Relaxed structures: Y12Ni6Sn

One point defect at a time was put into Y12Ni6Sn: Sn-on-Ni antisite; Y vacancy. The perfect cell has 38 atoms. Its lattice was held, and the atoms relaxed.

A neutral Sn-on-Ni antisite in Y12Ni6Sn (Im-3), 38-atom cell, relaxed in r2SCAN:
{"group": "Pmm2", "cell": {"a": 9.731, "b": 9.731, "c": 9.731}, "sites": [["Ni", "1b", 0, 0.5, 0.1251], ["Ni", "1b", 0, 0.5, 0.8772], ["Ni", "1c", 0.5, 0, 0.6272], ["Ni", "2e", 0.1162, 0, 0.5046], ["Ni", "2f", 0.3816, 0.5, 0.0049], ["Ni", "2g", 0, 0.3765, 0.502], ["Ni", "2h", 0.5, 0.1209, 0.0031], ["Sn", "1a", 0, 0, 0.9918], ["Sn", "1c", 0.5, 0, 0.3619], ["Sn", "1d", 0.5, 0.5, 0.5007], ["Y", "2e", 0.275, 0, 0.167], ["Y", "2e", 0.3059, 0, 0.8105], ["Y", "2f", 0.1947, 0.5, 0.6865], ["Y", "2f", 0.1964, 0.5, 0.3122], ["Y", "2g", 0, 0.1903, 0.6996], ["Y", "2g", 0, 0.1952, 0.3067], ["Y", "2h", 0.5, 0.3064, 0.1958], ["Y", "2h", 0.5, 0.3089, 0.8067], ["Y", "4i", 0.1879, 0.3101, 0.9978], ["Y", "4i", 0.3036, 0.1989, 0.5064]]}

A neutral Sn-on-Ni antisite in Y12Ni6Sn (Im-3), 38-atom cell, relaxed in PBEsol:
{"group": "Pmm2", "cell": {"a": 9.601, "b": 9.601, "c": 9.601}, "sites": [["Ni", "1b", 0, 0.5, 0.1259], ["Ni", "1b", 0, 0.5, 0.877], ["Ni", "1c", 0.5, 0, 0.6266], ["Ni", "2e", 0.1196, 0, 0.5009], ["Ni", "2f", 0.379, 0.5, 0.0049], ["Ni", "2g", 0, 0.3758, 0.5024], ["Ni", "2h", 0.5, 0.1213, 0.0047], ["Sn", "1a", 0, 0, 0.9893], ["Sn", "1c", 0.5, 0, 0.3599], ["Sn", "1d", 0.5, 0.5, 0.5011], ["Y", "2e", 0.2717, 0, 0.1678], ["Y", "2e", 0.3051, 0, 0.8108], ["Y", "2f", 0.1956, 0.5, 0.6875], ["Y", "2f", 0.197, 0.5, 0.3126], ["Y", "2g", 0, 0.1884, 0.6989], ["Y", "2g", 0, 0.1938, 0.3059], ["Y", "2h", 0.5, 0.3078, 0.1973], ["Y", "2h", 0.5, 0.3102, 0.8072], ["Y", "4i", 0.1874, 0.3086, 0.9979], ["Y", "4i", 0.3045, 0.2009, 0.5067]]}

A neutral Sn-on-Ni antisite in Y12Ni6Sn (Im-3), 38-atom cell, relaxed in r2SCAN+rVV10:
{"group": "Pmm2", "cell": {"a": 9.687, "b": 9.687, "c": 9.687}, "sites": [["Ni", "1b", 0, 0.5, 0.1252], ["Ni", "1b", 0, 0.5, 0.8771], ["Ni", "1c", 0.5, 0, 0.6277], ["Ni", "2e", 0.1167, 0, 0.504], ["Ni", "2f", 0.3814, 0.5, 0.0047], ["Ni", "2g", 0, 0.3765, 0.502], ["Ni", "2h", 0.5, 0.121, 0.0034], ["Sn", "1a", 0, 0, 0.9914], ["Sn", "1c", 0.5, 0, 0.362], ["Sn", "1d", 0.5, 0.5, 0.5007], ["Y", "2e", 0.2741, 0, 0.1676], ["Y", "2e", 0.3051, 0, 0.8103], ["Y", "2f", 0.1954, 0.5, 0.687], ["Y", "2f", 0.1971, 0.5, 0.3118], ["Y", "2g", 0, 0.1905, 0.7], ["Y", "2g", 0, 0.1954, 0.306], ["Y", "2h", 0.5, 0.3061, 0.1965], ["Y", "2h", 0.5, 0.3087, 0.8062], ["Y", "4i", 0.1883, 0.3094, 0.9978], ["Y", "4i", 0.3034, 0.1997, 0.5064]]}

A neutral Y vacancy in Y12Ni6Sn (Im-3), 38-atom cell, relaxed in r2SCAN:
37
Lattice="0 -9.731 0 -9.731 0 0 0 0 -9.731" pbc="T T T"
Ni -4.906 -9.681 -8.604
Y -0.032 -6.781 -7.912
Y -6.7 -4.879 -7.902
Y -3.036 -4.919 -7.851
Y -0.004 -2.928 -7.889
Y -1.848 -9.673 -6.858
Y -4.854 -7.801 -6.752
Y -7.874 -0.008 -6.752
Y -4.85 -1.881 -6.702
Ni -0.011 -4.874 -6.029
Ni -5.965 -9.559 -4.866
Ni -0.044 -8.528 -4.866
Y -7.799 -6.711 -4.866
Y -1.917 -6.671 -4.866
Sn -4.87 -4.851 -4.866
Y -7.846 -3.043 -4.866
Y -1.918 -2.966 -4.866
Ni -0.045 -1.122 -4.866
Ni -3.624 -0.1 -4.866
Ni -0.011 -4.874 -3.702
Y -4.854 -7.801 -2.979
Y -4.85 -1.881 -3.029
Y -7.874 -0.008 -2.979
Y -1.848 -9.673 -2.873
Y -3.036 -4.919 -1.88
Y -0.032 -6.781 -1.819
Y -6.7 -4.879 -1.829
Y -0.004 -2.928 -1.842
Ni -4.906 -9.681 -1.127
Y -6.865 -7.872 0
Ni -4.78 -6.335 0
Ni -8.665 -5.053 0
Ni -1.21 -4.514 0
Ni -4.813 -3.886 0
Y -2.98 -1.877 0
Y -6.67 -1.847 0
Sn -9.635 -0.063 0

A neutral Y vacancy in Y12Ni6Sn (Im-3), 38-atom cell, relaxed in PBEsol:
37
Lattice="0 -9.6008 0 -9.6008 0 0 0 0 -9.6008" pbc="T T T"
Ni -4.828 -9.535 -8.466
Y -0.04 -6.69 -7.819
Y -6.593 -4.824 -7.782
Y -9.599 -2.875 -7.791
Y -3.001 -4.853 -7.733
Y -1.818 -9.542 -6.775
Y -7.788 -9.599 -6.674
Y -4.79 -7.692 -6.637
Y -4.793 -1.857 -6.605
Ni -0.02 -4.804 -5.977
Ni -5.921 -9.496 -4.8
Ni -0.049 -8.405 -4.8
Y -7.712 -6.602 -4.8
Y -1.905 -6.576 -4.8
Sn -4.809 -4.785 -4.8
Y -7.728 -3.007 -4.8
Y -1.902 -2.946 -4.8
Ni -0.043 -1.138 -4.8
Ni -3.556 -0.044 -4.8
Ni -0.02 -4.804 -3.624
Y -4.79 -7.692 -2.964
Y -4.793 -1.857 -2.996
Y -7.788 -9.599 -2.927
Y -1.818 -9.542 -2.825
Y -3.001 -4.853 -1.868
Y -0.04 -6.69 -1.782
Y -6.593 -4.824 -1.819
Y -9.599 -2.875 -1.81
Ni -4.828 -9.535 -1.135
Y -6.769 -7.776 0
Ni -4.66 -6.327 0
Ni -8.517 -4.95 0
Ni -1.207 -4.469 0
Ni -4.74 -3.842 0
Y -6.579 -1.822 0
Y -2.949 -1.833 0
Sn -9.511 -0.054 0

A neutral Y vacancy in Y12Ni6Sn (Im-3), 38-atom cell, relaxed in r2SCAN+rVV10:
37
Lattice="0 -9.6875 0 -9.6875 0 0 0 0 -9.6875" pbc="T T T"
Ni -4.858 -9.621 -8.565
Y -0.035 -6.753 -7.878
Y -6.671 -4.858 -7.861
Y -0.003 -2.907 -7.852
Y -3.022 -4.906 -7.811
Y -1.853 -9.62 -6.854
Y -4.835 -7.76 -6.72
Y -4.831 -1.877 -6.674
Y -7.841 -0.005 -6.725
Ni -0.014 -4.849 -6.005
Ni -5.935 -9.539 -4.844
Ni -0.056 -8.492 -4.844
Y -7.768 -6.679 -4.844
Y -1.919 -6.646 -4.844
Sn -4.851 -4.828 -4.844
Y -7.806 -3.021 -4.844
Y -1.918 -2.946 -4.844
Ni -0.055 -1.114 -4.844
Ni -3.593 -0.09 -4.844
Ni -0.014 -4.849 -3.683
Y -4.835 -7.76 -2.968
Y -4.831 -1.877 -3.014
Y -7.841 -0.005 -2.963
Y -1.853 -9.62 -2.833
Y -3.022 -4.906 -1.877
Y -0.035 -6.753 -1.809
Y -6.671 -4.858 -1.827
Y -0.003 -2.907 -1.836
Ni -4.858 -9.621 -1.122
Y -6.835 -7.834 0
Ni -4.729 -6.354 0
Ni -8.623 -5.018 0
Ni -1.209 -4.496 0
Ni -4.79 -3.891 0
Y -2.97 -1.878 0
Y -6.637 -1.841 0
Sn -9.591 -0.059 0
